Relaxed structures from a DFT study of these cases:
- a Si dangling bond (backed by two Si and one O) with added F near the interface of HfO2/SiO2 on Si(001) (model 2)
- a Si dangling bond (backed by two Si and one O) near the interface of HfO2/SiO2 on Si(001) (model 2)

They can include metastable forms and reference structures, such as a clean host or a free molecule. Learned potentials proposed many of the starting structures, and made any amorphous part.

A periodic cell (FH3Hf33O130Si122), relaxed in r2SCAN:
289
Lattice="10.8885 0 0 0 10.8885 0 -0.2638 -0.329 39.0348" pbc="T T T"
O 7.956 7.981 0.186
O 2.656 2.581 0.341
O 2.754 8.075 0.267
Si 9.02 9.178 0.545
Si 7.345 1.626 0.624
Si 1.653 6.894 0.584
Si 1.564 1.431 0.722
Si 8.966 3.436 0.712
Si 6.843 6.876 0.662
Si 3.742 3.713 0.784
Si 3.836 9.18 0.784
Si 10.775 8.025 1.723
Si 5.457 2.523 1.842
Si 8.025 5.236 1.901
Si 10.764 2.533 1.952
Si 2.653 10.741 2.037
Si 8.086 10.758 2.03
Si 2.617 5.312 2.058
Si 5.379 8.016 2.084
Si 9.46 6.639 3.192
Si 4.087 1.208 3.306
Si 1.203 3.942 3.335
Si 6.688 3.916 3.314
Si 1.211 9.337 3.258
Si 9.512 1.146 3.381
Si 4.018 6.623 3.402
Si 6.699 9.434 3.395
Si 2.659 2.577 4.63
Si 8.112 8.003 4.625
Si 8.091 2.552 4.654
Si 5.361 5.247 4.727
Si 10.758 5.313 4.673
Si 2.6 8.008 4.657
Si 10.834 10.676 4.724
Si 5.343 10.754 4.756
Si 1.321 1.193 6.015
Si 9.422 3.926 6.033
Si 1.26 6.648 6.032
Si 6.744 6.644 6.015
Si 3.957 9.362 6.048
Si 6.737 1.223 6.06
Si 3.982 3.91 6.069
Si 9.443 9.337 6.058
Si 5.374 2.57 7.421
Si 10.822 2.555 7.359
Si 2.62 5.294 7.402
Si 8.074 5.287 7.4
Si 5.35 7.99 7.373
Si 10.806 7.989 7.416
Si 2.631 10.729 7.42
Si 8.078 10.723 7.401
Si 9.454 1.207 8.74
Si 1.268 3.919 8.748
Si 6.71 9.343 8.744
Si 4.014 1.192 8.754
Si 6.727 3.946 8.789
Si 3.99 6.649 8.771
Si 9.437 6.632 8.765
Si 1.265 9.36 8.778
Si 2.658 2.569 10.085
Si 8.134 2.595 10.125
Si 5.351 5.297 10.144
Si 10.78 5.262 10.116
Si 8.073 7.99 10.117
Si 5.36 10.705 10.099
Si 10.756 10.698 10.112
Si 2.637 8.017 10.153
Si 1.264 1.194 11.373
Si 6.76 1.182 11.395
Si 4.01 3.906 11.489
Si 1.227 6.63 11.465
Si 6.728 6.648 11.509
Si 9.396 9.344 11.517
Si 4.018 9.384 11.516
Si 9.47 3.95 11.568
Si 2.585 -0.106 12.773
Si 0.018 2.527 12.817
Si 5.439 2.505 12.77
Si 2.6 5.28 12.798
Si 8.034 10.75 12.848
Si 8.047 5.302 12.938
Si 5.419 8.045 12.882
Si 10.739 7.952 12.871
Si 9.489 1.192 14.127
Si 3.966 1.263 14.106
Si 4.001 6.634 14.107
Si 1.259 9.37 14.108
Si 1.366 3.861 14.242
Si 6.72 3.821 14.252
Si 6.664 9.494 14.335
Si 9.343 6.699 14.376
Si 4.954 4.907 15.334
Si 3.383 3.128 15.444
Si 10.535 4.936 15.398
Si 2.805 8.178 15.381
Si 10.649 10.549 15.454
Si 8.371 2.665 15.554
Si 4.872 10.553 15.56
Si 8.278 8.474 15.712
O 9.418 3.865 15.921
O 3.87 9.304 15.921
O 9.528 9.482 16.034
H 0.412 0.299 16.631
O 0.445 5.338 16.74
O 2.083 7.473 16.658
H 5.257 5.256 16.752
O 5.047 0.412 17.009
O 8.041 1.893 16.953
O 3.787 2.723 17.014
O 7.557 8.328 17.195
Si 1.185 6.483 17.546
Si 4.641 1.696 17.93
O 0.014 7.36 18.226
Si 7.599 1.465 18.456
O 7.553 10.716 18.523
O 6.078 2.08 18.62
O 2.134 5.646 18.565
Si 7.576 9.104 18.628
O 3.882 7.463 19.112
O 3.584 1.503 19.173
O 8.901 8.627 19.437
O 4.193 9.985 19.442
O 6.335 8.525 19.53
O 8.645 2.037 19.561
Si 10.344 7.909 19.626
Si 3.071 6.205 19.741
Si 4.763 8.557 19.913
Si 3.637 0.347 20.272
O 4.183 5.186 20.277
O 0.58 8.784 20.32
O 10.465 3.818 20.588
O 9.959 6.605 20.581
Si 9.646 2.409 20.82
O 6.791 5.805 20.797
O 2.022 6.582 20.948
O 2.225 -0.111 20.974
O 10.73 1.162 21.009
Si 5.421 5.127 21.316
O 4.573 0.712 21.524
O 4.267 8.384 21.468
O 5.569 3.575 21.7
Hf 8.266 6.715 21.73
O 6.982 10.484 21.729
Hf 0.254 5.256 21.843
Hf 1.951 8.528 21.759
Si 1.011 0.56 21.942
O 8.776 2.461 22.198
O 9.12 8.655 22.24
Si 5.7 0.241 22.539
O 6.838 7.98 22.669
Si 7.723 9.38 22.676
O 0.67 10.036 22.718
O 9.208 5.455 22.843
O 5.085 5.778 22.824
O 1.663 1.602 22.943
O 0.572 7.382 23.004
O 0.009 3.728 23.082
O 2.05 5.043 23.151
O 6.106 1.51 23.476
Hf 5.414 3.53 23.64
Hf 4.93 7.734 23.648
O 2.927 8.219 23.564
O 5.41 10.007 23.709
Hf 9.128 3.344 23.938
Hf 1.635 3.212 24.143
Hf 10.368 8.89 24.067
O 8.174 10.093 24.059
O 3.692 2.788 24.326
O 7.209 4.003 24.29
Hf 1.961 6.583 24.497
O 8.95 7.75 25.009
Hf 6.707 0.381 25.238
O -0.111 2.428 25.227
O 3.824 6.545 25.193
O 8.279 1.87 25.281
O 6.155 7.509 25.308
O 0.65 5.241 25.368
O 0.097 10.278 25.443
O 0.66 7.849 25.649
O 5.221 4.344 25.876
O 9.106 4.493 25.936
Hf 9.971 6.353 26.142
O 5.845 1.93 26.163
O 2.066 3.364 26.161
Hf 9.819 0.846 26.298
Hf 3.923 2.685 26.437
Hf 7.182 3.591 26.409
Hf 7.485 8.55 26.494
O 5.733 10.014 26.458
O 8.232 10.475 26.547
Hf 5.17 6.261 26.766
Hf 0.239 3.722 27.04
O 3.315 0.889 27.201
Hf 1.23 9.461 27.179
O 3.105 8.724 27.292
O 6.857 5.228 27.539
O 8.951 7.539 27.513
O 9.735 2.341 27.693
O 0.058 0.062 27.903
O -0.149 5.57 27.883
O 6.234 7.753 27.876
Hf 4.522 10.07 28.149
O 3.82 6.109 28.246
O 7.251 2.789 28.313
O 3.861 3.382 28.344
O 1.122 2.699 28.53
O 0.755 8.064 28.515
O 6.467 10.068 29.105
Hf 2.837 1.723 29.158
Hf 2.732 7.616 29.248
O 2.362 10.222 29.186
Hf 9.928 7.127 29.314
O 4.643 0.828 29.379
Hf 10.485 1.381 29.456
Hf 7.171 4.483 29.532
O 8.61 0.721 29.621
Hf 6.615 1.258 29.567
O 4.421 8.569 29.675
O 8.882 5.433 29.751
Hf 6.372 8.077 29.932
Hf 4.108 4.663 30.007
O 5.905 5.986 30.001
O 8.516 8.379 30.11
O 5.671 3.16 30.271
O 1.43 1.239 30.522
O 2.694 5.957 30.51
O 2.906 3.17 30.825
O 10.491 10.418 30.795
O 10.466 2.845 31.047
O -0.161 6.444 31.017
O 1.865 8.207 31.055
Hf 1.625 10.177 31.184
Hf 8.513 10.281 31.239
O 7.851 3.804 31.381
O 7.03 1.093 31.505
Hf 9.698 4.718 31.579
O 6.75 9.202 31.684
Hf 1.364 2.704 32.032
O 3.376 10.41 32.047
O 4.934 4.693 32.147
Hf 1.562 6.522 32.246
Hf 6.158 2.847 32.327
O 0.809 4.579 32.485
O 5.414 7.382 32.554
O 1.111 0.712 32.917
O 4.733 1.583 32.926
Si 4.755 5.983 33.143
Si 6.178 8.709 33.129
O 8.854 10.327 33.212
Si 4.191 0.12 33.297
O 9.008 5.397 33.285
O 3.196 6.253 33.354
O 0.592 7.615 33.58
O 5.269 9.88 33.768
O 6.607 3.331 34.179
O 7.406 8.409 34.153
Si 1.659 0.905 34.429
O 1.586 2.605 34.378
O 5.626 5.764 34.477
O 3.144 0.328 34.561
Si 8.549 9.522 34.584
Si 9.253 5.157 34.851
O 10.195 3.819 34.996
Si 0.051 7.653 35.085
Si 6.419 4.55 35.198
O 9.916 8.905 35.219
Si 0.806 3.567 35.521
O 10.061 6.367 35.522
O 0.742 0.392 35.642
O 1.643 4.902 35.749
O 7.89 5.002 35.696
O 7.896 10.388 35.809
O 1.351 7.553 36.091
O 5.501 4.254 36.494
Si 1.947 6.175 36.727
O 0.733 2.665 36.861
O 3.563 6.183 36.915
Si 0.221 1.128 36.998
O 9.509 1.086 37.089
Si 8.338 -0.023 37.284
Si 4.693 5.183 37.534
O 7.113 0.678 38.106
O 1.167 5.895 38.14
O 8.985 9.646 38.165
O 0.84 0.453 38.323
H 9.085 3.498 38.365
O 5.765 6.053 38.378
O 3.932 4.117 38.458
F 4.261 9.497 38.533

A periodic cell (FH3Hf33O130Si122), relaxed in HSE06:
289
Lattice="10.8885 0 0 0 10.8885 0 -0.2638 -0.329 39.0348" pbc="T T T"
O 7.962 7.97 0.215
O 2.744 8.075 0.313
O 2.665 2.579 0.376
Si 1.647 6.895 0.622
Si 9.018 9.17 0.569
Si 1.572 1.429 0.739
Si 7.353 1.621 0.655
Si 8.966 3.429 0.748
Si 6.844 6.87 0.681
Si 3.75 3.71 0.813
Si 3.831 9.178 0.811
Si 10.771 8.022 1.752
Si 5.463 2.516 1.866
Si 8.023 5.233 1.924
Si 10.769 2.525 1.972
Si 2.619 5.307 2.083
Si 5.38 8.012 2.1
Si 2.652 10.739 2.061
Si 8.089 10.75 2.052
Si 9.459 6.633 3.211
Si 4.091 1.204 3.324
Si 6.69 3.911 3.333
Si 1.21 9.334 3.278
Si 9.517 1.138 3.397
Si 1.205 3.936 3.353
Si 4.021 6.619 3.419
Si 6.699 9.427 3.412
Si 2.662 2.571 4.642
Si 8.113 7.997 4.638
Si 8.096 2.546 4.663
Si 5.362 5.242 4.741
Si 10.758 5.307 4.685
Si 2.601 8.004 4.668
Si 10.836 10.67 4.74
Si 5.344 10.748 4.769
Si 1.325 1.187 6.023
Si 9.425 3.919 6.041
Si 1.262 6.641 6.038
Si 6.746 6.638 6.024
Si 6.741 1.217 6.066
Si 3.984 3.904 6.077
Si 9.444 9.33 6.066
Si 3.958 9.355 6.056
Si 10.826 2.549 7.361
Si 5.378 2.563 7.423
Si 2.622 5.288 7.404
Si 8.076 5.28 7.403
Si 5.351 7.983 7.375
Si 10.808 7.981 7.419
Si 2.633 10.722 7.424
Si 8.08 10.716 7.404
Si 9.457 1.201 8.736
Si 1.271 3.912 8.747
Si 6.712 9.336 8.74
Si 4.018 1.185 8.752
Si 6.73 3.938 8.787
Si 3.991 6.642 8.768
Si 9.439 6.624 8.763
Si 1.268 9.353 8.777
Si 2.663 2.563 10.079
Si 8.14 2.588 10.118
Si 5.351 5.288 10.135
Si 10.783 5.254 10.108
Si 2.639 8.009 10.146
Si 8.075 7.983 10.11
Si 5.363 10.697 10.091
Si 10.757 10.691 10.105
Si 1.266 1.187 11.36
Si 6.764 1.173 11.38
Si 4.014 3.899 11.48
Si 1.229 6.622 11.452
Si 6.729 6.639 11.494
Si 9.397 9.338 11.505
Si 4.021 9.375 11.503
Si 9.474 3.942 11.558
Si 0.023 2.52 12.804
Si 5.445 2.496 12.752
Si 2.602 5.271 12.783
Si 8.035 10.744 12.832
Si 2.587 10.773 12.753
Si 8.048 5.295 12.918
Si 10.741 7.944 12.851
Si 5.421 8.034 12.864
Si 9.492 1.185 14.109
Si 3.971 1.252 14.078
Si 4.002 6.624 14.086
Si 1.262 9.36 14.083
Si 6.728 3.811 14.23
Si 1.372 3.852 14.226
Si 9.343 6.692 14.349
Si 6.665 9.482 14.31
Si 4.957 4.892 15.302
Si 3.39 3.113 15.412
Si 10.537 4.933 15.372
Si 2.806 8.169 15.357
Si 10.652 10.538 15.426
Si 8.379 2.663 15.534
Si 4.875 10.54 15.527
Si 8.282 8.464 15.683
O 9.42 3.865 15.892
O 3.871 9.295 15.884
O 9.533 9.468 15.992
H 0.413 0.28 16.607
O 2.082 7.47 16.634
H 5.258 5.242 16.719
O 0.44 5.347 16.711
O 8.056 1.895 16.934
O 5.055 0.398 16.974
O 3.796 2.705 16.979
O 7.567 8.325 17.169
Si 1.187 6.481 17.521
Si 4.649 1.679 17.894
O 0.022 7.357 18.209
Si 7.611 1.457 18.432
O 2.133 5.635 18.533
O 7.578 10.709 18.496
O 6.086 2.059 18.584
Si 7.577 9.098 18.601
O 3.593 1.483 19.136
O 3.904 7.419 19.073
O 8.883 8.593 19.425
O 4.138 9.951 19.391
O 8.647 2.026 19.544
O 6.318 8.544 19.491
Si 10.341 7.898 19.605
Si 3.072 6.183 19.711
Si 4.746 8.542 19.869
Si 3.628 0.324 20.23
O 4.17 5.159 20.262
O 0.564 8.778 20.304
O 10.466 3.796 20.573
O 9.959 6.596 20.559
Si 9.646 2.393 20.805
O 6.774 5.797 20.773
O 2.219 -0.114 20.949
O 2.019 6.572 20.909
O 10.729 1.148 20.996
Si 5.413 5.109 21.293
O 4.242 8.372 21.418
O 4.583 0.67 21.47
O 5.571 3.562 21.682
Hf 8.256 6.71 21.69
Hf 1.953 8.51 21.725
Hf 0.24 5.24 21.825
O 6.985 10.472 21.75
Si 1.011 0.546 21.923
O 8.777 2.44 22.181
O 9.093 8.652 22.262
Si 5.676 0.211 22.523
O 6.813 7.948 22.637
Si 7.682 9.348 22.697
O 0.678 10.021 22.699
O 9.194 5.446 22.794
O 5.076 5.75 22.804
O 1.655 1.588 22.928
O 0.573 7.363 22.979
O -0.008 3.722 23.076
O 2.027 5.025 23.132
O 6.052 1.482 23.469
O 2.918 8.184 23.524
Hf 5.405 3.535 23.619
Hf 4.919 7.723 23.632
O 5.362 9.968 23.67
Hf 9.114 3.324 23.923
Hf 10.383 8.857 24.041
Hf 1.614 3.194 24.129
O 8.073 10.018 24.116
O 3.68 2.818 24.322
O 7.199 3.981 24.274
Hf 1.961 6.563 24.474
O 8.961 7.718 24.978
Hf 6.68 0.395 25.238
O -0.129 2.413 25.211
O 3.819 6.554 25.185
O 8.268 1.857 25.268
O 6.145 7.517 25.285
O 0.654 5.227 25.366
O 0.058 10.245 25.436
O 0.659 7.825 25.614
O 5.223 4.377 25.86
O 9.097 4.483 25.908
O 5.829 1.967 26.14
O 2.045 3.334 26.148
Hf 9.976 6.339 26.13
Hf 9.809 0.834 26.297
Hf 3.926 2.752 26.422
Hf 7.176 3.603 26.398
Hf 7.519 8.562 26.427
O 5.709 10.044 26.449
O 8.213 10.493 26.557
Hf 5.174 6.297 26.766
Hf 0.224 3.706 27.028
O 3.096 8.799 27.233
Hf 1.198 9.421 27.173
O 3.349 0.983 27.272
O 6.844 5.23 27.534
O 8.978 7.562 27.478
O 9.739 2.322 27.688
O 6.293 7.773 27.83
O 0.072 0.06 27.891
O 10.694 5.536 27.87
Hf 4.49 10.132 28.137
O 7.237 2.798 28.305
O 3.875 3.51 28.328
O 3.835 6.211 28.261
O 1.115 2.723 28.538
O 0.749 7.995 28.478
O 6.465 10.125 29.079
Hf 2.902 1.902 29.182
O 2.32 10.029 29.211
Hf 9.925 7.112 29.302
Hf 2.723 7.728 29.284
O 4.611 0.843 29.439
Hf 10.519 1.377 29.456
Hf 7.169 4.492 29.525
Hf 6.61 1.273 29.579
O 4.469 8.616 29.638
O 8.619 0.767 29.661
O 8.872 5.442 29.765
Hf 6.418 8.138 29.863
Hf 4.136 4.794 30.017
O 5.94 6.037 29.991
O 8.554 8.428 30.076
O 5.654 3.204 30.265
O 1.514 1.252 30.497
O 2.722 6.052 30.535
O 2.901 3.284 30.815
O 10.506 10.488 30.816
O 10.5 2.842 31.046
O -0.162 6.426 31.01
O 1.81 8.228 31.105
Hf 1.636 10.197 31.201
Hf 8.527 10.314 31.261
O 7.85 3.793 31.366
O 7.004 1.105 31.516
Hf 9.699 4.707 31.582
O 6.786 9.172 31.678
Hf 1.387 2.727 32.029
O 4.958 4.762 32.142
O 3.377 10.386 32.084
Hf 6.14 2.879 32.32
Hf 1.548 6.527 32.266
O 0.799 4.579 32.492
O 5.352 7.444 32.646
O 1.146 0.758 32.925
O 4.672 1.636 32.869
Si 6.182 8.749 33.137
Si 4.74 6.016 33.18
O 8.856 10.343 33.234
Si 4.197 0.161 33.289
O 9.011 5.359 33.296
O 3.172 6.223 33.379
O 0.575 7.589 33.613
O 5.331 9.978 33.746
O 6.558 3.324 34.186
O 7.398 8.438 34.168
Si 1.686 0.938 34.443
O 1.596 2.631 34.404
O 5.612 5.761 34.503
O 3.173 0.37 34.571
Si 8.547 9.536 34.604
Si 9.243 5.14 34.866
O 10.196 3.816 35.028
Si 0.03 7.64 35.112
Si 6.396 4.539 35.212
O 9.91 8.904 35.23
O 10.024 6.364 35.539
O 0.772 0.404 35.648
Si 0.805 3.569 35.551
O 7.876 4.968 35.697
O 1.629 4.906 35.794
O 7.906 10.395 35.836
O 1.323 7.543 36.125
O 5.487 4.256 36.514
Si 1.932 6.177 36.767
O 0.737 2.661 36.883
Si 0.242 1.121 37.011
O 3.548 6.179 36.956
O 9.534 1.065 37.111
Si 8.351 -0.027 37.312
Si 4.687 5.183 37.56
O 7.135 0.684 38.136
O 1.156 5.903 38.18
O 8.983 9.638 38.193
O 0.865 0.454 38.336
H 9.077 3.486 38.398
O 5.763 6.05 38.4
O 3.946 4.114 38.493
F 4.243 9.496 38.556

A periodic cell (FH4Hf33O130Si122, charge -1), relaxed in r2SCAN:
290
Lattice="10.8885 0 0 0 10.8885 0 -0.2638 -0.329 39.0348" pbc="T T T"
O 7.954 7.992 0.154
O 2.747 8.058 0.216
O 2.662 2.573 0.314
Si 9.026 9.179 0.535
Si 7.35 1.631 0.624
Si 1.653 6.89 0.578
Si 1.572 1.423 0.719
Si 8.97 3.44 0.701
Si 6.845 6.886 0.654
Si 3.845 9.184 0.713
Si 3.74 3.709 0.777
Si 10.779 8.026 1.712
Si 5.458 2.527 1.838
Si 10.769 2.53 1.935
Si 8.028 5.244 1.886
Si 2.669 10.723 2.011
Si 8.096 10.76 2.018
Si 2.62 5.309 2.05
Si 5.371 8.033 2.055
Si 9.462 6.644 3.177
Si 1.221 9.338 3.245
Si 4.082 1.203 3.289
Si 1.204 3.935 3.321
Si 6.693 3.926 3.303
Si 9.518 1.151 3.372
Si 4.029 6.63 3.382
Si 6.703 9.434 3.374
Si 2.658 2.572 4.624
Si 8.091 2.558 4.642
Si 10.763 5.315 4.647
Si 2.606 8.003 4.643
Si 8.121 8.011 4.612
Si 5.368 5.257 4.72
Si 10.84 10.676 4.71
Si 5.347 10.757 4.729
Si 1.322 1.19 6.016
Si 6.727 1.227 6.038
Si 9.425 3.941 6.01
Si 1.267 6.634 6.01
Si 6.754 6.652 6.013
Si 9.451 9.342 6.047
Si 3.973 9.361 6.023
Si 3.987 3.912 6.059
Si 10.831 2.592 7.34
Si 5.379 2.575 7.412
Si 2.627 5.294 7.393
Si 8.084 5.287 7.399
Si -0.046 7.981 7.403
Si 5.353 7.996 7.372
Si 2.671 10.733 7.401
Si 8.075 10.756 7.389
Si 9.449 1.292 8.72
Si 1.284 3.921 8.749
Si 6.707 9.347 8.743
Si 4.021 1.205 8.753
Si 6.721 3.954 8.784
Si 4.002 6.638 8.766
Si 9.444 6.626 8.765
Si 1.353 9.35 8.759
F 9.553 9.492 8.922
Si 10.644 10.58 9.99
Si 2.628 2.534 10.098
Si 8.129 2.624 10.129
Si 5.337 5.278 10.146
Si 10.781 5.254 10.112
Si 8.07 7.98 10.146
Si 5.355 10.703 10.095
Si 2.671 8.007 10.156
Si 1.19 1.117 11.307
Si 6.77 1.173 11.39
Si 3.992 3.883 11.479
Si 1.224 6.634 11.46
Si 6.715 6.628 11.508
Si 4.022 9.386 11.528
Si 9.476 3.95 11.579
Si 9.382 9.32 11.602
Si 2.557 -0.102 12.752
Si 0.029 2.498 12.792
Si 5.433 2.489 12.763
Si 2.592 5.271 12.791
Si 8.041 5.294 12.943
Si 10.743 7.932 12.91
Si 5.42 8.036 12.885
Si 8.022 10.748 12.879
Si 3.953 1.245 14.1
Si 9.495 1.191 14.131
Si 3.995 6.627 14.101
Si 1.263 9.367 14.119
Si 1.352 3.847 14.234
Si 6.717 3.805 14.25
Si 6.652 9.485 14.349
Si 9.338 6.677 14.395
Si 4.948 4.895 15.325
Si 3.375 3.119 15.429
Si 10.522 4.912 15.408
Si 2.809 8.172 15.381
Si 10.644 10.541 15.459
Si 8.369 2.653 15.551
Si 4.862 10.54 15.562
Si 8.277 8.464 15.71
O 9.412 3.844 15.961
O 3.867 9.291 15.956
O 9.52 9.478 16.054
H 0.4 0.287 16.644
H 5.244 5.24 16.748
O 2.099 7.45 16.666
O 0.428 5.322 16.759
O 5.045 0.401 17.021
O 8.03 1.873 16.956
O 3.779 2.719 17.014
O 7.56 8.316 17.21
Si 1.179 6.474 17.533
Si 4.636 1.693 17.918
O 0.018 7.377 18.213
Si 7.589 1.457 18.452
O 6.069 2.068 18.633
O 2.106 5.643 18.586
Si 7.573 9.095 18.63
O 7.558 10.707 18.554
O 3.881 7.451 19.127
O 3.579 1.501 19.174
O 6.332 8.521 19.546
O 8.882 8.595 19.469
O 4.181 9.974 19.454
O 8.632 2.037 19.566
Si 10.349 7.91 19.611
Si 3.058 6.198 19.743
Si 4.762 8.55 19.918
Si 3.636 0.348 20.267
O 4.162 5.171 20.287
O 0.573 8.788 20.326
O 10.47 3.804 20.599
O 9.98 6.598 20.568
Si 9.64 2.397 20.812
O 6.775 5.809 20.782
O 2.226 -0.112 20.983
O 10.723 1.149 21.002
O 2.021 6.585 20.962
Si 5.414 5.122 21.306
O 4.569 0.712 21.525
O 4.269 8.378 21.478
O 5.576 3.572 21.698
Hf 8.262 6.733 21.679
O 6.985 10.493 21.741
Hf 0.246 5.261 21.829
Hf 1.952 8.531 21.753
Si 1.006 0.559 21.937
O 8.784 2.448 22.203
O 9.12 8.663 22.252
Si 5.696 0.246 22.54
O 6.834 7.98 22.658
Si 7.717 9.38 22.682
O 0.669 10.039 22.724
O 9.182 5.469 22.804
O 5.082 5.769 22.822
O 1.644 1.615 22.935
O 0.569 7.383 23.009
O -0.006 3.763 23.105
O 2.052 5.042 23.154
O 6.095 1.515 23.483
Hf 5.405 3.545 23.634
Hf 4.926 7.735 23.635
O 2.923 8.222 23.566
O 5.403 10.011 23.71
Hf 9.115 3.345 23.932
Hf 1.626 3.217 24.141
Hf 10.369 8.886 24.061
O 8.155 10.083 24.076
O 3.687 2.792 24.324
O 7.2 4.006 24.291
Hf 1.96 6.583 24.493
O 8.951 7.749 25.012
Hf 6.697 0.383 25.239
O -0.119 2.429 25.225
O 3.825 6.545 25.188
O 8.271 1.872 25.281
O 6.153 7.513 25.301
O 0.655 5.246 25.38
O 0.089 10.279 25.442
O 0.661 7.852 25.652
O 5.217 4.346 25.877
O 9.104 4.498 25.934
Hf 9.972 6.356 26.144
O 5.841 1.93 26.178
O 2.059 3.356 26.16
Hf 9.813 0.848 26.296
Hf 3.919 2.687 26.433
Hf 7.178 3.593 26.406
Hf 7.487 8.554 26.484
O 5.725 10.014 26.456
O 8.224 10.482 26.556
Hf 5.171 6.266 26.759
Hf 0.234 3.724 27.038
O 3.31 0.89 27.197
Hf 1.225 9.463 27.171
O 3.101 8.728 27.288
O 6.856 5.231 27.534
O 8.951 7.546 27.512
O 9.732 2.342 27.692
O 0.058 0.066 27.9
O -0.155 5.57 27.888
O 6.237 7.756 27.871
Hf 4.518 10.074 28.146
O 3.819 6.113 28.238
O 7.255 2.794 28.312
O 3.855 3.385 28.34
O 1.118 2.703 28.531
O 0.753 8.069 28.512
O 6.461 10.072 29.102
Hf 2.832 1.724 29.154
Hf 2.729 7.617 29.242
O 2.364 10.23 29.185
Hf 9.926 7.133 29.313
O 4.642 0.835 29.373
Hf 10.483 1.383 29.454
Hf 7.169 4.488 29.529
O 8.609 0.722 29.615
Hf 6.615 1.262 29.562
O 4.418 8.57 29.668
O 8.876 5.443 29.752
Hf 6.37 8.081 29.928
Hf 4.104 4.664 30.001
O 5.9 5.989 29.994
O 8.512 8.383 30.109
O 5.669 3.164 30.263
O 1.427 1.242 30.52
O 2.689 5.957 30.499
O 2.905 3.17 30.823
O 10.49 10.419 30.788
O 10.462 2.844 31.047
O -0.162 6.45 31.013
O 1.866 8.21 31.05
Hf 1.624 10.18 31.183
Hf 8.511 10.286 31.238
O 7.85 3.805 31.374
O 7.031 1.097 31.498
Hf 9.697 4.722 31.576
O 6.745 9.214 31.676
Hf 1.362 2.705 32.031
O 3.379 10.41 32.04
O 4.933 4.695 32.137
Hf 1.561 6.527 32.245
Hf 6.157 2.851 32.323
O 0.81 4.583 32.474
O 5.422 7.385 32.536
O 1.113 0.709 32.909
O 4.736 1.581 32.916
Si 4.762 5.988 33.133
Si 6.181 8.713 33.122
O 8.852 10.332 33.206
Si 4.19 0.12 33.291
O 9.005 5.401 33.275
O 3.203 6.263 33.339
O 0.595 7.617 33.576
O 5.265 9.877 33.764
O 7.409 8.413 34.141
O 6.603 3.337 34.169
Si 1.657 0.908 34.424
O 1.584 2.609 34.361
O 5.637 5.772 34.461
O 3.145 0.333 34.552
Si 8.55 9.528 34.584
Si 9.253 5.159 34.844
O 10.196 3.822 34.975
Si 0.054 7.655 35.085
Si 6.416 4.554 35.195
O 9.921 8.909 35.205
Si 0.805 3.572 35.513
O 10.056 6.372 35.509
O 0.742 0.394 35.631
O 1.639 4.91 35.728
O 7.891 5 35.686
O 7.893 10.39 35.801
O 1.352 7.552 36.086
O 5.491 4.257 36.478
Si 1.945 6.171 36.732
O 0.734 2.667 36.844
O 3.563 6.181 36.896
Si 0.219 1.13 36.995
O 9.508 1.09 37.063
Si 8.339 -0.02 37.284
Si 4.691 5.185 37.535
O 7.11 0.679 38.094
O 1.157 5.876 38.128
O 8.993 9.647 38.145
O 0.845 0.452 38.306
H 9.075 3.493 38.346
O 3.926 4.114 38.442
O 5.77 6.059 38.357
H 4.208 9.447 38.536
